Relaxed structures from a DFT study of an N vacancy near the interface of Si3N4 on the polar faces of Al0.25Ga0.75N

They can include metastable forms and reference structures, such as a clean host or a free molecule. Learned potentials proposed many of the starting structures, and made any amorphous part.

A periodic cell (Al20Ga55H21N145Si50, charge +1), relaxed in r2SCAN:
291
Lattice="11.4786 0 0 -0.4415 11.4701 0 -0.3003 -0.2072 23.7841" pbc="T T T"
N 10.223 1.218 0.506
N 9.175 4.391 0.733
N 7.023 1.959 0.775
N 6.083 4.993 0.76
N -0.004 6.529 0.794
N 3.88 2.699 0.851
N 0.777 3.519 0.89
N 8.315 7.362 0.93
N 2.156 8.894 0.9
N 10.591 9.656 0.862
N 7.501 10.411 0.907
N 1.673 0.411 0.982
N 3.106 5.805 0.98
N 5.253 8.027 0.974
N 4.356 11.172 0.999
Ga 8.766 2.5 1.274
Al 9.284 10.954 1.31
Al 0.434 1.679 1.383
Ga 5.723 3.164 1.435
Ga 1.782 7.033 1.448
Ga 10.155 7.837 1.415
Al 0.859 10.179 1.45
Ga 6.648 0.281 1.515
Ga 2.596 4.098 1.489
Ga 10.946 4.821 1.513
Ga 7.835 5.562 1.471
Al 4.769 6.26 1.474
Ga 7.002 8.638 1.527
Ga 3.35 0.938 1.563
Ga 3.924 9.317 1.557
N 9.234 10.936 3.23
N 0.371 1.745 3.298
N 8.792 2.511 3.276
N 6.569 0.203 3.425
N 5.68 3.31 3.379
N 2.589 4.05 3.433
N 10.964 4.808 3.411
N 7.825 5.543 3.388
N 4.835 6.32 3.395
N 1.747 7.109 3.431
N 10.098 7.842 3.355
N 6.963 8.622 3.442
N 0.871 10.077 3.358
N 3.494 0.968 3.47
N 3.905 9.325 3.471
Ga 1.681 0.439 3.97
Ga 10.104 1.238 3.955
Ga 7.017 2.016 3.98
Ga 3.917 2.768 4.036
Ga 0.819 3.502 4.011
Ga 9.195 4.278 3.996
Al 6.094 5.053 3.997
Al 3.053 5.826 3.955
Ga -0.031 6.596 4.023
Ga 8.328 7.342 3.998
Al 5.232 8.076 4.024
Al 2.143 8.856 4.034
Ga 10.553 9.65 3.953
Ga 7.486 10.42 4.003
Ga 4.364 11.145 4.063
N 1.693 0.464 5.928
N 10.097 1.232 5.907
N 6.99 1.962 5.933
N 9.242 4.3 5.936
N 6.107 5.042 5.877
N 3.002 5.843 5.872
N 8.33 7.362 5.928
N 5.2 8.132 5.902
N 2.165 8.86 5.927
N 10.537 9.661 5.899
N 7.43 10.456 5.943
N 3.903 2.761 5.965
N 0.782 3.542 5.956
N -0.034 6.561 5.968
N 4.378 11.137 6.006
Al 6.554 0.216 6.548
Ga 8.763 2.5 6.537
Ga 2.571 4.056 6.547
Al 10.98 4.804 6.534
Ga 7.87 5.564 6.515
Ga 4.777 6.324 6.524
Al 1.719 7.097 6.497
Ga 10.109 7.879 6.536
Ga 6.98 8.646 6.518
Al 3.9 9.371 6.527
Ga 3.458 0.97 6.576
Ga 0.382 1.741 6.58
Ga 5.675 3.266 6.561
Ga 0.829 10.149 6.569
Ga 9.216 10.923 6.559
N 6.534 0.226 8.447
N 10.981 4.799 8.427
N 7.818 5.569 8.444
N 1.715 7.1 8.38
N 3.925 9.343 8.412
N 3.421 1.014 8.536
N 0.409 1.711 8.544
N 8.749 2.51 8.473
N 5.629 3.295 8.512
N 2.605 4.015 8.5
N 4.823 6.327 8.479
N 10.095 7.925 8.474
N 6.944 8.638 8.454
N 0.84 10.206 8.536
N 9.207 10.929 8.503
Ga 9.188 4.324 9.027
Ga -0.054 6.616 9.015
Ga 8.309 7.373 9.019
Al 5.223 8.103 9.018
Ga 10.08 1.246 9.117
Ga 6.974 2.005 9.105
Al 3.894 2.77 9.104
Ga 0.83 3.53 9.131
Al 6.101 5.048 9.052
Ga 3.014 5.827 9.077
Ga 2.152 8.862 9.082
Ga 7.425 10.418 9.083
Ga 4.307 11.147 9.057
Al 1.714 0.473 9.165
Ga 10.548 9.702 9.185
N 9.169 4.333 10.946
N 6.112 5.026 10.94
N -0.049 6.662 10.935
N 8.329 7.403 10.928
N 5.21 8.111 10.897
N 3.891 2.785 11.007
N 2.949 5.86 11.019
N 2.176 8.811 11.032
N 7.422 10.428 11.04
N 4.253 11.071 11.002
N 1.69 0.491 11.096
N 10.054 1.316 11.057
N 7.02 1.989 11.078
N 0.797 3.516 11.128
N 10.542 9.775 11.199
Ga 10.94 4.885 11.504
Ga 4.766 6.306 11.521
Ga 6.46 0.17 11.592
Al 0.334 1.731 11.644
Al 8.767 2.6 11.567
Ga 5.662 3.261 11.622
Ga 7.841 5.643 11.571
Al 1.643 7.087 11.623
Ga 10.077 7.926 11.604
Ga 6.973 8.62 11.555
Al 3.916 9.284 11.563
Ga 3.485 0.993 11.67
Ga 9.113 11.049 11.749
Ga 2.578 4.083 11.75
Ga 0.939 10.131 11.782
H 0.189 1.532 13.22
H 3.91 1.218 13.305
N 6.053 -0.038 13.422
N 8.901 2.989 13.367
N 10.751 5.225 13.422
N 4.974 6.173 13.417
N 8.026 5.802 13.492
N 1.347 7.189 13.488
N 9.95 7.844 13.508
N 6.962 8.343 13.454
N 4.047 8.738 13.494
N 2.912 4.315 13.621
N 5.54 3.203 13.697
N 1.584 9.896 13.66
N 8.955 0.052 13.777
H -0.062 4.559 13.846
H 6.508 3.441 13.939
Si 9.107 4.603 13.919
H 4.24 9.684 13.868
Si 8.348 7.437 14.007
Si 5.468 7.671 14.016
Si 4.511 4.722 14.147
Si -0.246 6.852 14.075
H 0.387 2.697 14.243
Si 2.366 8.377 14.195
Si 5.483 1.349 14.338
H 9.282 11.037 14.323
Si 8.765 1.763 14.525
Si 6.918 11.22 14.492
Si 0.795 10.681 14.88
N 0.506 3.422 14.965
N 7.176 1.428 15.1
Si 2.137 3.916 15.073
N 1.446 0.86 15.301
N 10.568 10.699 15.329
N 9.168 4.352 15.59
N 4.594 0.529 15.745
N 3.339 2.759 15.663
N 5.682 7.695 15.734
N 8.395 7.824 15.742
N 10.011 1.873 15.754
N -0.408 6.743 15.824
N 4.652 4.91 15.873
N 2.805 7.995 15.856
N 6.613 10.272 15.882
Si -0.197 0.811 16.05
Si 10.577 3.48 16.003
Si 2.941 1.205 16.082
H 8.981 5.125 16.209
N 1.945 5.217 16.244
Si 6.997 8.632 16.33
N 1.162 9.977 16.408
H 6.588 2.24 16.621
Si 4.574 3.404 16.683
Si 9.774 7.503 16.695
Si 4.337 7.909 16.696
Si 5.155 10.907 16.716
Si -0.449 10.143 16.922
Si 3.424 5.375 17.05
Si 0.497 5.719 16.962
Si 2.46 9.231 17.061
N 4.176 9.6 17.176
N 5.926 2.63 17.323
N 11.076 4.168 17.462
N 10.172 8.914 17.631
N 11.234 0.201 17.716
N 2.498 1.313 17.742
H 6.888 6.035 17.812
N 4.04 6.689 17.94
H 1.74 0.703 18.028
N 3.598 3.94 18.034
N 9.48 6.404 17.965
H 9.441 1.942 18.132
N 6.935 8.827 18.088
N 6.455 0.152 18.214
N 0.685 6.713 18.36
N 2.019 8.937 18.636
Si 8.053 5.954 18.715
Si 5.971 1.725 18.765
Si 2.801 2.637 18.77
Si 7.056 10.401 18.838
N 9.928 2.065 19.028
Si 10.199 3.787 18.976
Si 10.726 6.425 19.197
N 8.493 4.399 19.284
Si 10.059 9.188 19.309
Si 10.626 0.459 19.396
Si 1.814 7.467 19.497
N 8.763 10.573 19.544
N 4.258 1.922 19.655
Si 4.295 6.165 19.661
Si 6.565 8.072 19.659
N -0.386 4.915 19.939
N -0.22 10.284 19.862
N 1.655 3.036 19.995
N 5.468 4.815 20.009
Si 1.754 9.997 20.004
N 2.579 5.925 20.085
N 7.692 6.916 20.145
N 3.681 10.396 20.114
N 6.577 2.487 20.177
N 4.974 7.721 20.189
N 10.217 7.729 20.168
N 2.123 0.294 20.43
Si 7.228 4.059 20.359
N 6.519 9.753 20.404
Si 3.79 0.473 20.61
Si 5.013 3.239 20.578
Si 1.278 4.718 20.559
N 1.666 8.497 20.911
Si 4.75 9.329 20.862
H -0.361 10.29 20.876
Si 1.193 1.587 21.027
N 11.061 0.972 21.143
Si 8.982 7.366 21.334
Si 8.059 10.228 21.268
H 1.123 8.186 21.725
N 8.52 0.344 21.974
N 8.634 8.878 22.02
N 7.369 4.297 22.082
N 4.54 3.49 22.2
N 4.1 0.823 22.289
N 0.853 4.91 22.25
N 9.559 6.015 22.302
Si 9.908 1.344 22.439
N 10.167 3.105 22.434
H 5.38 6.038 22.36
H 7.69 0.619 22.504
N 1.716 2.289 22.505
N 4.74 9.537 22.514
Si -0.127 6.428 22.738
Si 8.994 4.423 22.757
Si 5.763 4.686 22.798
Si 3.429 2.346 22.933
Si 0.43 3.436 22.951
Si 4.143 10.911 23.113
H 10.265 9.368 23.621
H 8.011 7.207 23.697
H 4.923 7.977 23.743
H 1.905 8.62 23.665
H 7.094 10.102 23.684

A periodic cell (Al20Ga55H21N145Si50, charge +2, net moment 1 μB), relaxed in r2SCAN:
291
Lattice="11.4786 0 0 -0.4415 11.4701 0 -0.3003 -0.2072 23.7841" pbc="T T T"
H 7.228 10.343 0.105
N 10.21 1.168 0.438
N 0.059 6.619 0.532
N 6.776 1.679 0.561
N 9.144 4.355 0.669
N 6.074 4.953 0.744
N 3.808 2.722 0.827
N 0.749 3.525 0.845
N 2.177 8.922 0.811
N 10.608 9.657 0.824
N 3.113 5.805 0.908
N 8.326 7.321 0.912
N 5.28 8.038 0.901
N 4.462 11.201 0.92
N 1.667 0.42 0.954
Ga 8.72 2.406 1.125
N 7.532 10.381 1.071
Ga 10.165 7.837 1.337
Al 9.308 10.928 1.34
Al 0.427 1.676 1.357
Ga 5.642 3.123 1.38
Ga 10.944 4.859 1.405
Ga 7.823 5.53 1.442
Ga 1.819 7.065 1.36
Ga 3.954 9.386 1.432
Al 0.878 10.186 1.416
Ga 3.376 0.894 1.486
Ga 2.568 4.12 1.471
Al 4.763 6.26 1.45
Ga 7.031 8.582 1.568
Ga 6.645 0.146 1.76
N 8.735 2.467 3.144
N 9.253 10.915 3.249
N 0.351 1.75 3.265
N 5.682 3.279 3.317
N 10.957 4.831 3.306
N 10.111 7.829 3.289
N 0.881 10.073 3.321
N 3.495 0.954 3.418
N 2.582 4.055 3.405
N 7.82 5.525 3.354
N 4.83 6.316 3.36
N 1.747 7.108 3.353
N 3.92 9.327 3.382
N 6.968 8.593 3.466
N 6.578 0.189 3.586
Ga 1.679 0.44 3.942
Ga 10.091 1.23 3.93
Ga 9.192 4.255 3.919
Al 3.045 5.828 3.937
Ga 10.579 9.63 3.946
Ga 7.008 2.029 4.021
Ga 3.901 2.75 4.008
Ga 0.806 3.51 3.973
Al 6.086 5.04 3.966
Ga -0.023 6.599 3.99
Ga 8.349 7.314 3.989
Al 5.222 8.074 4.013
Al 2.16 8.852 3.987
Ga 7.523 10.375 4.064
Ga 4.322 11.124 4.089
N 6.103 5.032 5.846
N 3 5.844 5.85
N 1.692 0.461 5.904
N 10.089 1.229 5.881
N 6.992 1.969 5.949
N 3.901 2.754 5.938
N 0.777 3.541 5.918
N 9.25 4.279 5.87
N -0.027 6.554 5.934
N 8.342 7.345 5.915
N 5.194 8.129 5.89
N 2.175 8.851 5.89
N 10.548 9.646 5.889
N 7.443 10.435 5.98
N 4.364 11.126 6.02
Ga 8.772 2.499 6.544
Ga 2.568 4.054 6.533
Al 10.98 4.799 6.515
Ga 7.875 5.543 6.494
Ga 4.776 6.319 6.521
Al 1.722 7.097 6.495
Ga 10.118 7.868 6.542
Ga 6.98 8.62 6.531
Al 3.895 9.358 6.545
Al 6.552 0.205 6.556
Ga 3.449 0.968 6.588
Ga 0.381 1.738 6.567
Ga 5.664 3.267 6.569
Ga 0.842 10.142 6.564
Ga 9.233 10.914 6.571
N 10.984 4.796 8.409
N 7.825 5.556 8.426
N 1.721 7.103 8.38
N 3.921 9.334 8.428
N 6.536 0.219 8.452
N 3.421 1.012 8.545
N 0.415 1.705 8.535
N 8.758 2.506 8.474
N 5.627 3.291 8.512
N 2.607 4.013 8.488
N 4.826 6.323 8.476
N 10.104 7.916 8.477
N 6.945 8.624 8.463
N 0.849 10.2 8.535
N 9.219 10.923 8.511
Ga 9.196 4.321 9.036
Ga -0.043 6.608 9.03
Ga 8.315 7.361 9.026
Al 5.221 8.098 9.04
Ga 10.089 1.241 9.132
Ga 6.977 2.001 9.112
Al 3.892 2.769 9.119
Ga 0.834 3.526 9.134
Al 6.106 5.043 9.057
Ga 3.016 5.824 9.089
Ga 2.152 8.86 9.122
Ga 7.431 10.411 9.093
Ga 4.308 11.14 9.08
Al 1.716 0.463 9.187
Ga 10.562 9.696 9.204
N 6.122 5.023 10.945
N 8.336 7.398 10.934
N 5.207 8.111 10.922
N 3.894 2.785 11.021
N 9.181 4.332 10.953
N 2.958 5.858 11.033
N -0.029 6.657 10.953
N 4.259 11.066 11.025
N 1.693 0.476 11.127
N 10.064 1.31 11.072
N 7.027 1.99 11.082
N 0.806 3.513 11.13
N 2.174 8.816 11.083
N 7.43 10.424 11.051
N 10.555 9.769 11.221
Ga 10.953 4.882 11.524
Ga 4.777 6.301 11.542
Ga 6.468 0.169 11.609
Al 8.775 2.597 11.578
Ga 5.668 3.258 11.638
Ga 7.85 5.641 11.588
Ga 10.088 7.917 11.616
Ga 6.978 8.616 11.572
Al 3.918 9.282 11.613
Ga 3.49 0.992 11.704
Al 0.344 1.731 11.669
Al 1.66 7.082 11.673
Ga 2.585 4.082 11.779
Ga 9.123 11.038 11.766
Ga 0.94 10.125 11.87
H 0.211 1.564 13.248
H 3.89 1.203 13.322
N 6.077 -0.022 13.442
N 8.913 2.98 13.378
N 10.768 5.219 13.448
N 4.996 6.169 13.435
N 8.046 5.805 13.507
N 1.377 7.161 13.546
N 9.971 7.84 13.515
N 6.966 8.341 13.472
N 4.04 8.721 13.564
N 5.553 3.201 13.723
N 2.919 4.327 13.657
N 8.981 0.025 13.82
N 1.58 9.845 13.802
H -0.04 4.556 13.864
Si 9.119 4.596 13.932
H 4.229 9.665 13.943
H 6.523 3.445 13.954
Si 8.367 7.447 14.019
Si 5.474 7.669 14.045
Si -0.231 6.852 14.108
Si 4.522 4.728 14.175
H 0.436 2.705 14.277
Si 2.371 8.345 14.311
Si 5.523 1.354 14.381
H 9.297 11.011 14.361
Si 8.798 1.752 14.542
Si 6.926 11.218 14.53
N 0.543 3.418 15.015
N 7.21 1.431 15.128
Si 2.163 3.938 15.128
Si 0.876 10.626 15.072
N 1.509 0.834 15.339
N 10.647 10.684 15.473
N 9.175 4.347 15.602
N 10.054 1.866 15.749
N 3.374 2.772 15.694
N 8.42 7.881 15.739
N 4.624 0.514 15.779
N 5.668 7.72 15.763
N 4.66 4.939 15.902
N -0.394 6.781 15.859
N 6.58 10.278 15.915
Si 10.59 3.48 16.011
N 2.786 8.006 16.01
Si -0.13 0.838 16.076
Si 2.997 1.207 16.104
H 9.026 5.146 16.203
N 1.953 5.229 16.327
Si 7.004 8.644 16.329
H 6.603 2.241 16.652
Si 4.601 3.431 16.71
Si 9.795 7.588 16.717
N 1.239 10.019 16.699
Si 4.35 7.944 16.765
Si 5.141 10.897 16.802
Si 0.478 5.742 17.007
Si 3.454 5.409 17.104
Si -0.405 10.222 17.096
N 5.948 2.647 17.352
Si 2.442 9.138 17.404
N 4.166 9.591 17.376
N 11.05 4.203 17.466
H 6.816 6.087 17.71
N 10.235 8.941 17.714
N -0.17 0.344 17.798
N 2.578 1.304 17.759
N 9.418 6.454 17.938
N 4.108 6.709 18.01
H 1.861 0.665 18.078
N 3.633 3.958 18.065
N 6.967 8.831 18.066
H 8.954 2.144 18.184
N 6.488 0.172 18.255
N 0.595 6.716 18.436
Si 7.96 6.027 18.635
Si 5.979 1.74 18.797
Si 2.837 2.639 18.757
Si 7.21 10.439 18.794
N 9.631 2.209 18.947
Si 10.072 3.891 18.908
N 2.049 8.784 19.092
Si 10.358 0.685 19.233
N 8.399 4.49 19.225
Si 10.584 6.495 19.236
N 8.86 10.723 19.277
Si 10.029 9.318 19.383
Si 6.504 8.111 19.608
N 4.26 1.958 19.691
Si 4.276 6.258 19.73
Si 1.59 7.273 19.761
N 1.61 3.045 19.906
N 10.993 4.933 19.937
N 5.443 4.879 20.05
N 2.577 5.871 20.128
N 7.525 6.872 20.117
N 9.916 7.8 20.146
N -0.086 10.03 20.118
N 6.568 2.552 20.212
Si 7.157 4.175 20.324
N 4.94 7.843 20.333
N 6.604 9.75 20.281
Si 1.718 10.056 20.309
N 2.153 0.374 20.431
N 3.707 10.445 20.365
Si 1.222 4.666 20.471
Si 4.983 3.293 20.592
Si 3.803 0.549 20.728
H -0.411 10.703 20.812
N 10.998 1.032 20.945
Si 1.154 1.625 20.917
Si 4.953 9.545 20.933
Si 8.749 7.404 21.324
N 0.7 7.372 21.39
H 0.191 8.254 21.354
H 7.74 0.962 21.488
Si 7.397 10.161 21.819
N 8.442 0.354 21.926
N 7.342 4.37 22.061
N 4.471 3.615 22.197
N 0.822 4.838 22.183
N 9.567 6.038 22.208
N 8.287 8.789 22.191
N 4.186 0.999 22.336
Si 9.864 1.302 22.338
N 1.659 2.285 22.435
N 10.124 3.071 22.386
H 5.398 6.138 22.413
N 5.676 10.346 22.408
Si -0.133 6.246 22.493
Si 8.966 4.427 22.696
Si 5.73 4.751 22.776
Si 3.371 2.433 22.904
Si 0.383 3.379 22.911
Si 5.353 0.187 23.274
H 1.894 8.719 23.57
H 10.258 9.435 23.584
H 7.966 7.265 23.688
H 5.033 7.851 23.666

A periodic cell (Al20Ga55H21N145Si50, charge +3), relaxed in r2SCAN:
291
Lattice="11.4786 0 0 -0.4415 11.4701 0 -0.3003 -0.2072 23.7841" pbc="T T T"
H 7.328 10.402 0.084
N 10.228 1.212 0.513
N 0.068 6.649 0.523
N 7.001 1.928 0.749
N 9.182 4.414 0.69
N 6.086 4.994 0.737
N 3.862 2.705 0.83
N 2.184 8.932 0.841
N 10.611 9.691 0.84
N 0.772 3.545 0.859
N 3.124 5.814 0.916
N 8.332 7.368 0.913
N 5.285 8.05 0.919
N 4.434 11.175 0.918
N 1.68 0.436 0.969
N 7.541 10.429 1.068
Ga 8.763 2.509 1.262
Ga 10.169 7.866 1.342
Al 0.444 1.698 1.389
Ga 5.712 3.17 1.417
Ga 10.968 4.893 1.415
Ga 7.837 5.574 1.441
Ga 1.822 7.064 1.373
Al 0.883 10.205 1.439
Al 9.316 10.971 1.372
Ga 3.376 0.925 1.522
Ga 2.604 4.118 1.469
Al 4.781 6.268 1.451
Ga 3.956 9.347 1.504
Ga 6.68 0.293 1.63
Ga 7.032 8.63 1.567
N 0.38 1.761 3.296
N 8.798 2.514 3.257
N 10.981 4.85 3.322
N 10.125 7.846 3.297
N 0.891 10.086 3.343
N 9.265 10.941 3.276
N 3.512 0.963 3.438
N 5.688 3.312 3.361
N 2.6 4.061 3.409
N 7.835 5.547 3.362
N 4.842 6.329 3.368
N 1.76 7.118 3.366
N 3.928 9.334 3.423
N 6.58 0.216 3.501
N 6.976 8.617 3.467
Al 3.061 5.835 3.938
Ga 1.698 0.45 3.965
Ga 10.12 1.25 3.974
Ga 7.026 2.04 4.011
Ga 3.923 2.766 4.023
Ga 0.825 3.526 3.985
Ga 9.217 4.293 3.959
Al 6.103 5.059 3.981
Ga -0.011 6.614 4
Ga 8.356 7.337 3.987
Al 5.24 8.079 4.023
Al 2.163 8.86 4.007
Ga 10.582 9.645 3.957
Ga 7.509 10.414 4.036
Ga 4.362 11.144 4.081
N 1.703 0.462 5.931
N 10.11 1.23 5.925
N 0.787 3.54 5.941
N 9.262 4.295 5.909
N 6.116 5.039 5.864
N 3.009 5.841 5.858
N -0.019 6.555 5.948
N 8.349 7.354 5.919
N 5.204 8.129 5.899
N 2.179 8.851 5.907
N 10.555 9.648 5.904
N 7.002 1.967 5.954
N 3.908 2.753 5.958
N 7.443 10.447 5.968
N 4.379 11.129 6.019
Ga 8.777 2.503 6.546
Ga 2.579 4.053 6.539
Al 10.991 4.801 6.53
Ga 7.883 5.555 6.503
Ga 4.785 6.319 6.522
Al 1.73 7.093 6.497
Ga 10.123 7.868 6.542
Ga 6.989 8.63 6.522
Al 3.906 9.361 6.54
Al 6.561 0.209 6.559
Ga 3.465 0.965 6.591
Ga 0.396 1.737 6.588
Ga 5.677 3.267 6.565
Ga 0.848 10.139 6.572
Ga 9.232 10.912 6.568
N 10.991 4.782 8.433
N 7.829 5.548 8.437
N 1.724 7.087 8.384
N 3.925 9.325 8.426
N 6.537 0.208 8.46
N 8.758 2.495 8.49
N 5.63 3.28 8.517
N 2.607 3.997 8.506
N 4.829 6.31 8.479
N 10.106 7.905 8.483
N 6.947 8.615 8.46
N 9.216 10.908 8.518
N 3.424 0.996 8.56
N 0.418 1.69 8.591
N 0.852 10.187 8.551
Ga 9.194 4.311 9.037
Ga -0.041 6.6 9.026
Ga 8.314 7.352 9.022
Al 5.223 8.085 9.031
Ga 10.071 1.22 9.123
Ga 6.973 1.989 9.111
Al 3.9 2.753 9.118
Ga 0.838 3.522 9.131
Al 6.109 5.032 9.054
Ga 3.024 5.812 9.082
Ga 2.16 8.841 9.111
Ga 7.427 10.395 9.089
Ga 4.314 11.123 9.078
Al 1.732 0.438 9.189
Ga 10.559 9.681 9.197
N 6.124 5.003 10.944
N 8.33 7.376 10.932
N 5.2 8.088 10.915
N 3.897 2.759 11.026
N 9.178 4.307 10.96
N 2.958 5.824 11.026
N -0.035 6.629 10.951
N 7.42 10.397 11.047
N 4.248 11.04 11.03
N 10.056 1.275 11.103
N 7.023 1.965 11.085
N 2.173 8.779 11.07
N 1.69 0.45 11.185
N 0.794 3.474 11.2
N 10.55 9.747 11.217
Al 0.334 1.687 11.511
Ga 10.933 4.871 11.522
Ga 4.777 6.278 11.531
Ga 6.464 0.143 11.607
Al 8.758 2.578 11.581
Ga 5.674 3.243 11.64
Ga 7.846 5.621 11.586
Ga 10.079 7.895 11.6
Ga 6.966 8.589 11.565
Al 3.912 9.251 11.611
Ga 3.512 0.972 11.711
Al 1.66 7.043 11.656
Ga 2.602 4.058 11.77
Ga 9.101 10.985 11.778
Ga 0.931 10.056 11.865
H 3.978 1.219 13.337
N 6.067 -0.056 13.434
H -0.125 1.246 13.439
N 8.914 2.948 13.381
N 4.984 6.135 13.424
N 10.764 5.204 13.467
N 8.061 5.778 13.506
N 1.38 7.072 13.527
N 9.966 7.832 13.499
N 6.954 8.303 13.46
N 2.909 4.281 13.645
N 4.029 8.672 13.558
N 5.561 3.195 13.715
N 8.954 -0.022 13.814
H 0.027 4.632 13.842
N 1.548 9.72 13.756
Si 9.113 4.56 13.946
H 0.34 3.086 14.011
H 6.527 3.445 13.952
Si 8.362 7.428 14.008
Si 5.465 7.632 14.037
H 4.203 9.613 13.95
Si -0.237 6.854 14.094
Si 4.521 4.697 14.17
Si 2.36 8.265 14.285
Si 5.499 1.328 14.356
H 9.261 10.978 14.373
Si 8.759 1.72 14.549
Si 6.901 11.182 14.526
N 1.798 0.788 14.953
Si 0.089 1.145 14.994
N 0.566 3.179 15.001
Si 0.985 10.594 15.024
N 7.185 1.402 15.124
Si 2.199 3.864 15.118
N 10.766 10.914 15.407
N 9.171 4.311 15.618
N 10.084 1.796 15.681
N 3.432 2.756 15.679
N 8.412 7.877 15.714
N 4.644 0.477 15.782
N -0.394 6.788 15.835
N 5.642 7.688 15.756
N 4.642 4.939 15.898
N 6.561 10.241 15.903
Si 3.047 1.18 16.041
Si 10.546 3.399 16.033
N 2.733 7.991 16
H 9.079 5.132 16.207
N 1.913 5.171 16.268
Si 6.986 8.611 16.312
H 6.578 2.217 16.645
N 1.266 10.114 16.639
Si 4.607 3.439 16.73
Si 9.798 7.615 16.69
Si 4.31 7.918 16.745
Si 5.14 10.863 16.799
Si 0.464 5.734 16.972
Si -0.396 10.399 17.041
Si 3.404 5.392 17.072
N 5.934 2.622 17.353
N 11.075 4.161 17.436
Si 2.415 9.175 17.362
N 4.142 9.558 17.351
N 2.427 1.369 17.639
N 10.234 9.033 17.623
H 6.824 5.99 17.651
H 1.603 0.819 17.907
N 9.415 6.415 17.858
N 4.021 6.702 17.983
N 6.969 8.793 18.046
N 3.591 3.959 18.053
N 6.473 0.135 18.23
H 9.083 1.975 18.159
N 0.591 6.731 18.398
N 0.244 -0.102 18.478
Si 7.972 5.931 18.574
Si 2.778 2.628 18.719
Si 5.948 1.692 18.788
Si 7.166 10.406 18.793
N 9.802 2.097 18.872
Si 10.109 3.819 18.892
N 1.775 8.998 19.04
N 8.417 4.392 19.182
Si 10.57 6.446 19.168
Si 9.913 9.276 19.342
N 8.807 10.719 19.256
Si 10.376 0.59 19.433
N 4.189 1.908 19.645
Si 6.524 8.024 19.568
Si 0.914 10.448 19.617
Si 4.243 6.213 19.694
Si 1.52 7.362 19.767
N 1.58 3.027 19.916
N 10.999 4.91 19.893
N 5.399 4.826 20.017
N 9.841 7.715 20.034
N 2.532 5.929 20.111
N 7.509 6.752 20.067
N 6.526 2.517 20.181
N 3.924 10.493 20.177
Si 7.145 4.129 20.304
N 4.941 7.772 20.253
N 6.641 9.657 20.27
N 2.063 0.312 20.429
Si 1.212 4.678 20.464
N -0.355 9.788 20.528
Si 3.74 0.429 20.614
Si 4.952 3.235 20.56
Si 4.953 9.454 20.815
Si 1.128 1.624 20.969
N 10.97 0.972 21.081
H 10.784 10.435 21.229
Si 8.745 7.3 21.278
H 0.144 8.305 21.328
N 0.666 7.411 21.379
Si 7.388 10.027 21.823
N 7.349 4.339 22.042
N 8.416 0.221 22.075
N 4.496 3.509 22.189
N 0.813 4.838 22.172
N 9.583 5.997 22.181
N 8.295 8.672 22.16
N 4.066 0.855 22.28
H 7.611 0.755 22.423
N 10.122 3.05 22.413
H 5.347 6.058 22.355
N 5.582 10.05 22.407
Si 9.837 1.268 22.46
N 1.666 2.276 22.457
Si -0.132 6.257 22.487
Si 8.97 4.405 22.706
Si 5.734 4.7 22.77
Si 3.39 2.363 22.914
Si 0.386 3.382 22.928
Si 4.534 11.182 23.087
H 1.907 8.702 23.603
H 10.27 9.464 23.6
H 7.981 7.321 23.687
H 5.028 7.891 23.684
